Relaxed structures from a DFT study of interstitial Cu at the coherent twin boundary on (111) in C (Fd-3m)

They can include metastable forms and reference structures, such as a clean host or a free molecule. Learned potentials proposed many of the starting structures, and made any amorphous part.

A guest at one site (C432Cu, charge +1), relaxed in r2SCAN:
433
Lattice="7.5515 -4.3599 0 0 8.7197 0 0 0 37.0507" pbc="T T T"
C 6.293 -2.183 1.486
C 2.517 -0.003 1.487
C 5.035 -0.003 1.486
C 1.259 2.176 1.487
C 3.776 2.177 1.486
C 6.293 2.177 1.486
C 0 4.356 1.486
C 2.517 4.356 1.486
C 5.035 4.357 1.486
C 1.259 6.536 1.486
C 3.776 6.537 1.486
C 0 8.717 1.487
C 3.776 -0.73 1.998
C 6.293 -0.73 1.998
C 0 1.45 1.999
C 2.518 1.45 1.999
C 5.035 1.45 1.998
C 1.259 3.629 1.998
C 3.776 3.63 1.998
C 6.293 3.63 1.998
C 0 5.809 1.998
C 2.517 5.809 1.998
C 5.034 5.81 1.998
C 1.259 7.99 1.999
C 3.776 -0.731 3.535
C 6.293 -0.731 3.535
C 0 1.45 3.537
C 2.518 1.45 3.537
C 5.035 1.45 3.535
C 1.259 3.629 3.535
C 3.776 3.629 3.535
C 6.293 3.629 3.535
C 0 5.808 3.535
C 2.517 5.808 3.535
C 5.034 5.809 3.535
C 1.259 7.989 3.537
C 5.034 -1.457 4.047
C 1.259 0.723 4.049
C 3.778 0.723 4.047
C 6.294 0.722 4.047
C 0 2.903 4.048
C 2.518 2.903 4.048
C 5.035 2.903 4.047
C 1.259 5.08 4.046
C 3.775 5.082 4.047
C 6.292 5.083 4.047
C 0 7.261 4.047
C 2.518 7.261 4.047
C 5.034 -1.457 5.584
C 7.55 -1.456 5.586
C 1.259 0.722 5.587
C 3.78 0.723 5.584
C 6.294 0.721 5.584
C 2.519 2.904 5.586
C 5.036 2.903 5.584
C 7.55 2.899 5.584
C 1.259 5.079 5.583
C 3.775 5.081 5.584
C 6.289 5.083 5.584
C 2.519 7.259 5.584
C 6.288 -2.182 6.096
C 2.523 -0.006 6.093
C 5.039 -0.004 6.097
C 1.259 2.179 6.097
C 3.781 2.178 6.096
C 6.292 2.172 6.097
C 0 4.356 6.1
C 2.518 4.356 6.1
C 5.031 4.356 6.097
C 7.547 4.354 6.093
C 1.259 6.527 6.092
C 3.777 6.531 6.097
C 6.286 -2.18 7.631
C 2.528 -0.009 7.624
C 5.043 -0.006 7.637
C 1.259 2.185 7.633
C 3.783 2.18 7.631
C 6.288 2.168 7.637
C -0.001 4.359 7.643
C 2.518 4.359 7.643
C 5.026 4.354 7.637
C 7.541 4.35 7.624
C 1.259 6.523 7.624
C 3.781 6.528 7.637
C 7.54 -2.902 8.127
C 3.8 -0.744 8.14
C 2.529 1.458 8.128
C 6.269 3.615 8.14
C 1.259 7.971 8.11
C 6.297 -0.729 8.163
C 5.035 1.445 8.162
C 7.549 1.448 8.162
C 1.259 3.643 8.156
C 3.772 3.631 8.163
C 2.52 5.808 8.162
C 5.034 5.804 8.162
C 1.258 7.898 9.622
C 7.477 -2.88 9.663
C 3.846 -0.766 9.71
C 6.3 -0.722 9.743
C 5.043 1.442 9.742
C 7.545 1.445 9.741
C 2.592 1.48 9.665
C 3.769 3.638 9.744
C 6.223 3.594 9.709
C 1.259 3.672 9.731
C 2.524 5.805 9.741
C 5.027 5.802 9.742
C 2.669 -0.048 10.13
C 7.4 4.311 10.126
C 1.259 2.27 10.211
C 6.274 -2.173 10.259
C 5.059 -0.005 10.265
C 7.549 0.006 10.268
C 3.795 2.187 10.26
C 6.285 2.163 10.265
C 2.521 4.366 10.268
C 5.01 4.355 10.265
C 1.259 6.52 10.25
C 3.785 6.523 10.265
Cu 1.256 0.577 10.907
C 3.788 -2.187 11.825
C 6.297 -2.18 11.825
C 5.055 -0.002 11.826
C 7.55 0.017 11.826
C 3.772 2.18 11.825
C 6.282 2.173 11.825
C 2.519 4.377 11.826
C 5.015 4.358 11.826
C 1.259 6.558 11.821
C 1.259 2.266 11.921
C 2.624 -0.039 11.953
C 7.446 4.321 11.956
C 5.042 -1.453 12.344
C 6.296 0.73 12.345
C 5.028 2.907 12.344
C 1.259 5.101 12.342
C 3.773 5.09 12.345
C 7.54 -1.424 12.365
C 3.816 0.732 12.373
C 2.529 2.936 12.365
C 7.532 2.891 12.371
C 6.254 5.091 12.373
C 2.537 7.251 12.371
C 1.259 0.784 12.596
C 6.277 -3.624 13.922
C 5.037 -1.45 13.899
C 7.544 -1.439 13.915
C 3.792 0.736 13.921
C 6.295 0.732 13.9
C 2.525 2.921 13.916
C 5.033 2.91 13.899
C 7.548 2.9 13.919
C 1.259 5.095 13.898
C 3.775 5.092 13.9
C 2.522 7.26 13.918
C 1.259 0.74 14.022
C 5.028 -2.899 14.425
C 3.782 -0.723 14.422
C 6.29 -0.718 14.421
C 5.041 1.461 14.424
C 1.259 3.644 14.419
C 3.78 3.642 14.421
C 6.288 3.636 14.422
C 0 5.814 14.423
C 2.518 5.814 14.422
C 7.535 -2.89 14.458
C 2.535 1.47 14.458
C 1.259 7.984 14.45
C 5.03 -2.899 15.966
C 7.541 -2.894 15.982
C 3.779 -0.722 15.964
C 6.291 -0.719 15.964
C 2.529 1.466 15.982
C 5.039 1.461 15.966
C 1.259 3.641 15.963
C 3.779 3.641 15.964
C 6.291 3.637 15.964
C 0.001 5.815 15.965
C 2.518 5.815 15.965
C 1.259 7.989 15.978
C 7.549 -4.356 16.482
C 3.775 -2.175 16.478
C 6.287 -2.171 16.485
C 2.521 0.004 16.482
C 5.035 0.007 16.477
C 1.259 2.189 16.483
C 3.783 2.189 16.485
C 6.295 2.185 16.478
C 0 4.365 16.477
C 2.519 4.365 16.477
C 5.034 4.366 16.477
C 1.259 6.539 16.483
C 7.551 -4.356 18.018
C 3.775 -2.175 18.017
C 6.29 -2.173 18.02
C 2.519 0.004 18.018
C 5.035 0.005 18.017
C 1.259 2.187 18.019
C 3.78 2.187 18.02
C 6.294 2.185 18.017
C 0 4.364 18.016
C 2.518 4.364 18.016
C 5.035 4.365 18.017
C 1.259 6.541 18.019
C 6.292 -3.628 18.53
C 2.518 -1.45 18.53
C 5.033 -1.448 18.531
C 1.259 0.731 18.528
C 3.777 0.732 18.53
C 6.294 0.731 18.529
C -0.001 2.912 18.53
C 2.519 2.912 18.53
C 5.036 2.912 18.531
C 1.259 5.09 18.53
C 3.776 5.091 18.529
C 0.001 7.27 18.53
C 6.293 -3.629 20.067
C 2.518 -1.449 20.067
C 5.034 -1.449 20.068
C 1.259 0.731 20.066
C 3.777 0.731 20.067
C 6.293 0.731 20.067
C 0 2.911 20.067
C 2.518 2.911 20.067
C 5.036 2.911 20.068
C 1.259 5.09 20.067
C 3.776 5.091 20.067
C 0.001 7.27 20.067
C 5.034 -2.902 20.579
C 1.259 -0.723 20.579
C 3.776 -0.723 20.579
C 6.293 -0.722 20.579
C 0 1.457 20.578
C 2.518 1.457 20.578
C 5.035 1.457 20.579
C 1.259 3.637 20.579
C 3.777 3.637 20.579
C 6.294 3.637 20.579
C 0.001 5.817 20.579
C 2.518 5.817 20.579
C 5.035 -2.903 22.116
C 1.259 -0.723 22.116
C 3.776 -0.723 22.116
C 6.293 -0.723 22.116
C 0 1.457 22.116
C 2.518 1.457 22.116
C 5.035 1.457 22.116
C 1.259 3.636 22.116
C 3.776 3.637 22.116
C 6.294 3.637 22.116
C 0 5.816 22.116
C 2.518 5.816 22.116
C 3.776 -2.177 22.628
C 6.293 -2.177 22.628
C 0.001 0.003 22.628
C 2.518 0.003 22.628
C 5.035 0.003 22.628
C 1.259 2.183 22.628
C 3.776 2.183 22.628
C 6.293 2.183 22.628
C 0 4.363 22.628
C 2.518 4.363 22.628
C 5.035 4.363 22.628
C 1.259 6.543 22.628
C 3.776 -2.177 24.165
C 6.293 -2.177 24.165
C 0 0.003 24.165
C 2.518 0.003 24.165
C 5.035 0.003 24.165
C 1.259 2.182 24.165
C 3.776 2.182 24.165
C 6.293 2.182 24.165
C 0 4.362 24.165
C 2.518 4.362 24.165
C 5.035 4.362 24.165
C 1.259 6.542 24.165
C 6.293 -3.631 24.677
C 2.518 -1.451 24.677
C 5.035 -1.451 24.677
C 1.259 0.729 24.677
C 3.776 0.729 24.677
C 6.293 0.729 24.677
C 0 2.909 24.677
C 2.518 2.909 24.677
C 5.035 2.909 24.677
C 1.259 5.089 24.677
C 3.776 5.089 24.677
C 0 7.269 24.677
C 6.293 -3.631 26.213
C 2.518 -1.452 26.213
C 5.035 -1.452 26.213
C 1.259 0.728 26.213
C 3.776 0.728 26.213
C 6.293 0.728 26.213
C 0 2.908 26.213
C 2.518 2.908 26.213
C 5.035 2.908 26.213
C 1.259 5.088 26.213
C 3.776 5.088 26.213
C 0 7.268 26.213
C 5.035 -2.905 26.728
C 1.259 -0.725 26.728
C 3.776 -0.725 26.728
C 6.293 -0.725 26.728
C 0 1.455 26.728
C 2.518 1.455 26.728
C 5.035 1.455 26.728
C 1.259 3.635 26.728
C 3.776 3.635 26.728
C 6.293 3.635 26.728
C 0 5.815 26.728
C 2.518 5.815 26.728
C 5.035 -2.906 28.29
C 1.259 -0.726 28.29
C 3.776 -0.726 28.29
C 6.293 -0.726 28.29
C 0 1.454 28.29
C 2.518 1.454 28.29
C 5.035 1.454 28.29
C 1.259 3.634 28.29
C 3.776 3.634 28.29
C 6.293 3.634 28.29
C 0 5.814 28.29
C 2.518 5.814 28.29
C 6.293 -3.633 28.805
C 2.518 -1.453 28.805
C 5.035 -1.453 28.805
C 1.259 0.727 28.805
C 3.776 0.727 28.805
C 6.293 0.727 28.805
C 0 2.907 28.805
C 2.518 2.907 28.805
C 5.035 2.907 28.805
C 1.259 5.087 28.805
C 3.776 5.087 28.805
C 0 7.267 28.805
C 6.293 -3.633 30.341
C 2.518 -1.453 30.341
C 5.035 -1.453 30.341
C 1.259 0.727 30.341
C 3.776 0.727 30.341
C 6.293 0.727 30.341
C 0 2.907 30.341
C 2.518 2.907 30.341
C 5.035 2.907 30.341
C 1.259 5.086 30.341
C 3.776 5.086 30.341
C 0 7.266 30.341
C 3.776 -2.18 30.853
C 6.293 -2.18 30.853
C 0 0 30.853
C 2.518 0 30.853
C 5.035 0 30.853
C 1.259 2.18 30.853
C 3.776 2.18 30.853
C 6.293 2.18 30.853
C 0 4.36 30.853
C 2.518 4.36 30.853
C 5.035 4.36 30.853
C 1.259 6.54 30.853
C 3.776 -2.181 32.39
C 6.293 -2.181 32.39
C 0 -0.001 32.39
C 2.518 -0.001 32.39
C 5.035 -0.001 32.39
C 1.259 2.179 32.39
C 3.776 2.179 32.39
C 6.293 2.179 32.39
C 0 4.359 32.39
C 2.518 4.359 32.39
C 5.035 4.359 32.39
C 1.259 6.539 32.39
C 5.035 -2.908 32.902
C 1.259 -0.728 32.902
C 3.776 -0.728 32.902
C 6.293 -0.728 32.902
C 0 1.452 32.902
C 2.518 1.452 32.902
C 5.035 1.452 32.902
C 1.259 3.632 32.902
C 3.776 3.632 32.902
C 6.293 3.632 32.902
C 0 5.812 32.902
C 2.518 5.812 32.902
C 3.776 -0.728 34.439
C 6.293 -0.728 34.439
C 0 1.452 34.439
C 2.517 1.452 34.439
C 5.035 1.452 34.439
C 1.259 3.632 34.439
C 3.776 3.632 34.439
C 6.293 3.632 34.439
C 0 5.811 34.439
C 2.517 5.811 34.439
C 5.035 5.811 34.439
C 1.259 7.991 34.439
C 5.035 -1.455 34.951
C 1.259 0.725 34.951
C 3.776 0.725 34.951
C 6.293 0.725 34.951
C 0 2.905 34.951
C 2.517 2.905 34.951
C 5.035 2.905 34.951
C 1.259 5.085 34.951
C 3.776 5.085 34.951
C 6.293 5.085 34.951
C 0 7.265 34.951
C 2.517 7.265 34.951
C 5.035 -1.456 36.488
C 1.259 0.724 36.488
C 3.776 0.724 36.488
C 6.293 0.724 36.488
C 0 2.904 36.488
C 2.517 2.904 36.488
C 5.035 2.904 36.488
C 1.259 5.084 36.488
C 3.776 5.084 36.488
C 6.293 5.084 36.488
C 0 7.264 36.488
C 2.517 7.264 36.488
C 6.293 -2.183 37
C 2.517 -0.003 37
C 5.035 -0.003 37
C 1.259 2.177 37
C 3.776 2.177 37
C 6.293 2.177 37
C 0 4.357 37
C 2.517 4.357 37
C 5.035 4.357 37
C 1.259 6.537 37
C 3.776 6.537 37
C 0 8.717 37

A guest at one site (C432Cu, charge +1), relaxed in r2SCAN:
433
Lattice="7.5515 -4.3599 0 0 8.7197 0 0 0 37.0507" pbc="T T T"
C 6.278 -2.168 1.449
C 1.267 2.189 1.449
C 6.285 2.159 1.445
C 5.01 4.362 1.444
C 2.518 0.002 1.47
C 5.027 -0.001 1.476
C 7.547 -0.009 1.468
C 3.772 2.18 1.474
C 2.51 4.359 1.476
C 1.254 6.529 1.469
C 3.754 6.549 1.455
C 0 8.717 1.454
C 0.011 1.476 1.927
C 6.274 3.608 1.913
C 4.996 5.832 1.946
C 3.77 -0.724 1.993
C 6.284 -0.725 1.99
C 5.028 1.449 1.99
C 7.547 1.434 1.975
C 2.519 1.456 1.985
C 1.256 3.632 1.99
C 3.764 3.633 1.989
C 2.51 5.81 1.992
C 1.266 7.985 1.971
C 7.534 -2.834 3.425
C 6.196 3.608 3.39
C 4.959 -2.861 3.497
C 6.28 -0.723 3.547
C 5.03 1.45 3.547
C 2.536 1.466 3.541
C 1.259 3.627 3.549
C 3.76 3.636 3.546
C -0.001 5.756 3.524
C 1.309 7.954 3.504
C 3.777 -0.719 3.552
C 2.512 5.804 3.552
C 6.183 -3.546 3.732
C 1.312 0.744 4.026
C 5.014 2.908 4.047
C 0.053 7.144 3.987
C 2.535 -1.464 4.07
C 5.023 -1.439 4.069
C 7.541 -1.443 4.056
C 3.779 0.728 4.073
C 6.284 0.718 4.07
C 2.514 2.909 4.072
C 1.264 5.066 4.07
C 3.762 5.086 4.07
Cu 7.255 4.373 4.734
C 2.521 -1.452 5.635
C 5.029 -1.447 5.636
C 3.791 0.732 5.633
C 6.294 0.712 5.631
C 0.002 2.895 5.633
C 2.531 2.914 5.632
C 5.054 2.919 5.631
C 1.269 5.068 5.633
C 3.776 5.093 5.637
C 1.319 0.762 5.718
C 0.025 7.161 5.719
C 6.242 -3.579 5.924
C 3.79 2.186 6.15
C 3.778 -2.177 6.155
C 6.284 -2.144 6.205
C 2.545 0.001 6.172
C 5.038 0 6.152
C 1.278 2.199 6.171
C 6.295 2.156 6.171
C 0.006 4.351 6.15
C 2.527 4.357 6.152
C 5.015 4.365 6.211
C 1.285 6.512 6.176
C 0.051 0.034 6.417
C 3.781 -2.178 7.711
C 6.297 -2.154 7.749
C 2.535 -0.002 7.724
C 5.041 0.002 7.708
C 1.27 2.189 7.723
C 3.786 2.182 7.707
C 6.296 2.172 7.723
C 0.007 4.358 7.708
C 2.525 4.359 7.709
C 5.021 4.352 7.748
C 1.276 6.53 7.727
C 0.028 -0.009 7.842
C 5.035 -2.901 8.245
C 3.788 -0.726 8.233
C 6.299 -0.714 8.245
C 2.529 1.455 8.231
C 5.039 1.451 8.231
C 1.267 3.638 8.232
C 3.774 3.628 8.245
C 0.009 5.808 8.232
C 2.529 5.808 8.235
C 1.288 -0.739 8.279
C 0.012 1.472 8.277
C 6.291 3.623 8.269
C 5.04 -2.905 9.808
C 1.28 -0.734 9.824
C 3.787 -0.727 9.802
C 6.3 -0.718 9.807
C 0.01 1.465 9.823
C 2.525 1.453 9.802
C 5.039 1.452 9.801
C 1.266 3.637 9.801
C 3.777 3.629 9.807
C 6.294 3.627 9.82
C 0.008 5.813 9.802
C 2.528 5.81 9.802
C 3.784 -2.18 10.32
C 6.298 -2.174 10.326
C 0.009 -0.001 10.33
C 2.531 0 10.325
C 5.041 0.002 10.32
C 1.269 2.184 10.324
C 3.781 2.178 10.319
C 6.298 2.176 10.323
C 0.008 4.362 10.32
C 2.523 4.359 10.32
C 5.037 4.359 10.325
C 1.27 6.535 10.325
C 3.782 -2.179 11.857
C 6.298 -2.178 11.86
C 0.007 0 11.861
C 2.527 0.001 11.86
C 5.04 0.001 11.857
C 1.268 2.182 11.859
C 3.782 2.179 11.857
C 6.299 2.177 11.858
C 0.007 4.361 11.857
C 2.523 4.36 11.858
C 5.039 4.36 11.859
C 1.266 6.536 11.86
C 6.298 -3.633 12.37
C 2.524 -1.454 12.37
C 5.04 -1.452 12.37
C 1.267 0.727 12.37
C 3.783 0.727 12.371
C 6.299 0.726 12.37
C 0.007 2.908 12.37
C 2.525 2.907 12.37
C 5.04 2.906 12.369
C 1.265 5.085 12.371
C 3.781 5.087 12.37
C 0.007 7.265 12.37
C 6.298 -3.633 13.906
C 2.523 -1.453 13.907
C 5.039 -1.453 13.907
C 1.265 0.727 13.907
C 3.782 0.727 13.907
C 6.299 0.726 13.907
C 0.006 2.907 13.906
C 2.524 2.907 13.907
C 5.04 2.906 13.906
C 1.264 5.086 13.907
C 3.781 5.087 13.907
C 0.006 7.266 13.906
C 5.039 -2.906 14.418
C 1.264 -0.727 14.418
C 3.781 -0.726 14.418
C 6.298 -0.727 14.418
C 0.006 1.453 14.418
C 2.523 1.454 14.418
C 5.04 1.453 14.418
C 1.264 3.633 14.418
C 3.781 3.633 14.418
C 6.298 3.633 14.418
C 0.005 5.813 14.418
C 2.523 5.813 14.418
C 5.039 -2.907 15.954
C 1.263 -0.727 15.954
C 3.78 -0.727 15.955
C 6.298 -0.727 15.955
C 0.005 1.453 15.954
C 2.522 1.453 15.955
C 5.039 1.453 15.955
C 1.263 3.633 15.955
C 3.781 3.633 15.955
C 6.298 3.633 15.954
C 0.005 5.813 15.955
C 2.522 5.813 15.955
C 3.78 -2.18 16.466
C 6.297 -2.18 16.466
C 0.004 0 16.466
C 2.522 0 16.466
C 5.039 0 16.466
C 1.263 2.18 16.466
C 3.78 2.18 16.466
C 6.297 2.18 16.466
C 0.004 4.36 16.466
C 2.522 4.36 16.466
C 5.039 4.36 16.466
C 1.263 6.54 16.466
C 3.779 -2.18 18.003
C 6.297 -2.18 18.002
C 0.004 0 18.002
C 2.521 0 18.002
C 5.038 0 18.003
C 1.262 2.18 18.003
C 3.779 2.18 18.003
C 6.297 2.18 18.003
C 0.004 4.36 18.003
C 2.521 4.36 18.003
C 5.038 4.36 18.002
C 1.262 6.54 18.002
C 6.296 -3.633 18.514
C 2.521 -1.453 18.514
C 5.038 -1.453 18.514
C 1.262 0.726 18.514
C 3.779 0.726 18.514
C 6.296 0.726 18.514
C 0.003 2.906 18.514
C 2.521 2.906 18.514
C 5.038 2.906 18.514
C 1.262 5.086 18.514
C 3.779 5.086 18.514
C 0.003 7.266 18.514
C 6.295 -3.633 20.05
C 2.52 -1.454 20.05
C 5.037 -1.454 20.05
C 1.261 0.726 20.05
C 3.778 0.726 20.05
C 6.295 0.726 20.05
C 0.003 2.906 20.05
C 2.52 2.906 20.05
C 5.037 2.906 20.05
C 1.261 5.086 20.05
C 3.778 5.086 20.05
C 0.003 7.266 20.05
C 5.037 -2.907 20.562
C 1.261 -0.727 20.562
C 3.778 -0.727 20.562
C 6.295 -0.727 20.562
C 0.002 1.453 20.562
C 2.519 1.453 20.562
C 5.037 1.453 20.562
C 1.261 3.633 20.562
C 3.778 3.633 20.562
C 6.295 3.633 20.562
C 0.002 5.813 20.562
C 2.519 5.813 20.562
C 5.036 -2.907 22.098
C 1.26 -0.727 22.098
C 3.777 -0.727 22.098
C 6.294 -0.727 22.098
C 0.001 1.453 22.098
C 2.519 1.453 22.098
C 5.036 1.453 22.098
C 1.26 3.633 22.098
C 3.777 3.633 22.098
C 6.294 3.633 22.098
C 0.001 5.813 22.098
C 2.519 5.813 22.098
C 3.777 -2.18 22.61
C 6.294 -2.18 22.61
C 0.001 0 22.61
C 2.518 0 22.61
C 5.036 0 22.61
C 1.26 2.18 22.61
C 3.777 2.18 22.61
C 6.294 2.18 22.61
C 0.001 4.36 22.61
C 2.518 4.36 22.61
C 5.036 4.36 22.61
C 1.26 6.539 22.61
C 3.776 -2.18 24.146
C 6.293 -2.18 24.146
C 0 0 24.146
C 2.518 0 24.146
C 5.035 0 24.146
C 1.259 2.18 24.146
C 3.776 2.18 24.146
C 6.293 2.18 24.146
C 0 4.359 24.146
C 2.518 4.359 24.146
C 5.035 4.359 24.146
C 1.259 6.539 24.146
C 6.293 -3.634 24.658
C 2.517 -1.454 24.658
C 5.034 -1.454 24.658
C 1.259 0.726 24.658
C 3.776 0.726 24.658
C 6.293 0.726 24.658
C 0 2.906 24.658
C 2.517 2.906 24.658
C 5.034 2.906 24.658
C 1.259 5.086 24.658
C 3.776 5.086 24.658
C 0 7.266 24.658
C 5.034 -1.454 26.193
C 1.258 0.726 26.193
C 3.775 0.726 26.193
C 6.292 0.726 26.193
C -0.001 2.906 26.193
C 2.516 2.906 26.193
C 5.034 2.906 26.193
C 1.258 5.086 26.193
C 3.775 5.086 26.193
C 6.292 5.086 26.193
C -0.001 7.266 26.193
C 2.516 7.266 26.193
C 7.551 -2.907 26.708
C 3.775 -0.727 26.708
C 6.292 -0.727 26.708
C 2.516 1.453 26.708
C 5.033 1.453 26.708
C 7.551 1.453 26.708
C 1.258 3.633 26.708
C 3.775 3.633 26.708
C 6.292 3.633 26.708
C 2.516 5.813 26.708
C 5.033 5.813 26.708
C 1.258 7.993 26.708
C 7.55 -2.907 28.268
C 3.774 -0.727 28.268
C 6.291 -0.727 28.268
C 2.515 1.453 28.268
C 5.032 1.453 28.268
C 7.55 1.453 28.268
C 1.257 3.633 28.268
C 3.774 3.633 28.268
C 6.291 3.633 28.268
C 2.515 5.813 28.268
C 5.032 5.813 28.268
C 1.257 7.993 28.268
C 5.032 -1.454 28.784
C 7.549 -1.454 28.784
C 1.256 0.726 28.784
C 3.774 0.726 28.783
C 6.291 0.726 28.784
C 2.515 2.906 28.784
C 5.032 2.906 28.784
C 7.549 2.906 28.784
C 1.256 5.086 28.783
C 3.774 5.086 28.784
C 6.291 5.086 28.783
C 2.515 7.266 28.784
C 5.031 -1.454 30.319
C 7.549 -1.454 30.319
C 1.256 0.726 30.319
C 3.773 0.726 30.319
C 6.29 0.726 30.319
C 2.514 2.906 30.319
C 5.031 2.906 30.319
C 7.548 2.906 30.319
C 1.256 5.086 30.318
C 3.773 5.086 30.319
C 6.29 5.086 30.318
C 2.514 7.266 30.319
C 6.29 -2.181 30.83
C 2.514 -0.001 30.83
C 5.031 -0.001 30.83
C 7.548 -0.001 30.83
C 1.255 2.179 30.83
C 3.773 2.179 30.83
C 6.29 2.179 30.83
C 2.514 4.359 30.83
C 5.031 4.359 30.83
C 7.548 4.359 30.83
C 1.255 6.539 30.83
C 3.772 6.539 30.83
C 6.289 -2.181 32.367
C 2.513 0 32.366
C 5.03 -0.001 32.366
C 7.548 -0.001 32.366
C 1.255 2.179 32.367
C 3.772 2.179 32.366
C 6.289 2.179 32.367
C 2.513 4.359 32.366
C 5.03 4.359 32.367
C 7.547 4.359 32.367
C 1.254 6.539 32.366
C 3.771 6.539 32.367
C 7.547 -2.907 32.878
C 3.771 -0.727 32.878
C 6.289 -0.728 32.877
C 2.513 1.453 32.878
C 5.03 1.452 32.878
C 7.547 1.452 32.878
C 1.255 3.633 32.878
C 3.772 3.633 32.877
C 6.289 3.632 32.879
C 2.512 5.813 32.878
C 5.03 5.813 32.878
C 1.254 7.993 32.878
C 7.547 -2.907 34.415
C 3.77 -0.726 34.415
C 6.288 -0.728 34.413
C 2.513 1.453 34.415
C 5.029 1.451 34.415
C 7.546 1.451 34.415
C 1.254 3.633 34.415
C 3.771 3.633 34.413
C 6.288 3.632 34.416
C 2.511 5.813 34.414
C 5.028 5.813 34.415
C 1.253 7.993 34.414
C 5.027 -1.453 34.925
C 7.547 -1.454 34.925
C 1.255 0.726 34.926
C 3.771 0.726 34.928
C 6.288 0.722 34.925
C 2.515 2.907 34.926
C 5.029 2.905 34.926
C 7.547 2.904 34.926
C 1.253 5.085 34.928
C 3.768 5.087 34.925
C 6.287 5.086 34.927
C 2.51 7.267 34.925
C 5.024 -1.451 36.462
C 7.547 -1.453 36.461
C 1.257 0.727 36.463
C 3.771 0.727 36.467
C 6.287 0.72 36.461
C 2.516 2.908 36.462
C 5.027 2.903 36.462
C 7.547 2.901 36.463
C 1.253 5.083 36.467
C 3.764 5.089 36.46
C 6.285 5.087 36.464
C 2.508 7.268 36.462
C 6.283 -2.175 36.969
C 2.514 0.001 36.979
C 5.027 -0.001 36.981
C 7.546 -0.006 36.977
C 1.262 2.184 36.969
C 3.771 2.18 36.98
C 6.286 2.167 36.967
C 2.511 4.36 36.981
C 5.019 4.361 36.967
C 7.55 4.358 36.971
C 1.253 6.535 36.978
C 3.76 6.545 36.97
